Relaxed crystal structures

Cd2TeS (P-4m2), relaxed in HSE06+D3:
{"group": "P-4m2", "cell": {"a": 4.343, "c": 6.09}, "sites": [["Cd", "2g", 0, 0.5, 0.2802], ["Te", "1a", 0, 0, 0], ["S", "1c", 0.5, 0.5, 0.5]]}

Zn2TeS (P-4m2), relaxed in HSE06+D3:
{"group": "P-4m2", "cell": {"a": 4.042, "c": 5.67}, "sites": [["Zn", "2g", 0, 0.5, 0.282], ["Te", "1a", 0, 0, 0], ["S", "1c", 0.5, 0.5, 0.5]]}

Cd2TeSe (P-4m2), relaxed in HSEsol:
{"group": "P-4m2", "cell": {"a": 4.443, "c": 6.258}, "sites": [["Cd", "2g", 0, 0.5, 0.2678], ["Te", "1a", 0, 0, 0], ["Se", "1c", 0.5, 0.5, 0.5]]}

Cd2SeS (P-4m2), relaxed in HSE06+D3:
{"group": "P-4m2", "cell": {"a": 4.194, "c": 5.926}, "sites": [["Cd", "2g", 0, 0.5, 0.2622], ["Se", "1a", 0, 0, 0], ["S", "1c", 0.5, 0.5, 0.5]]}
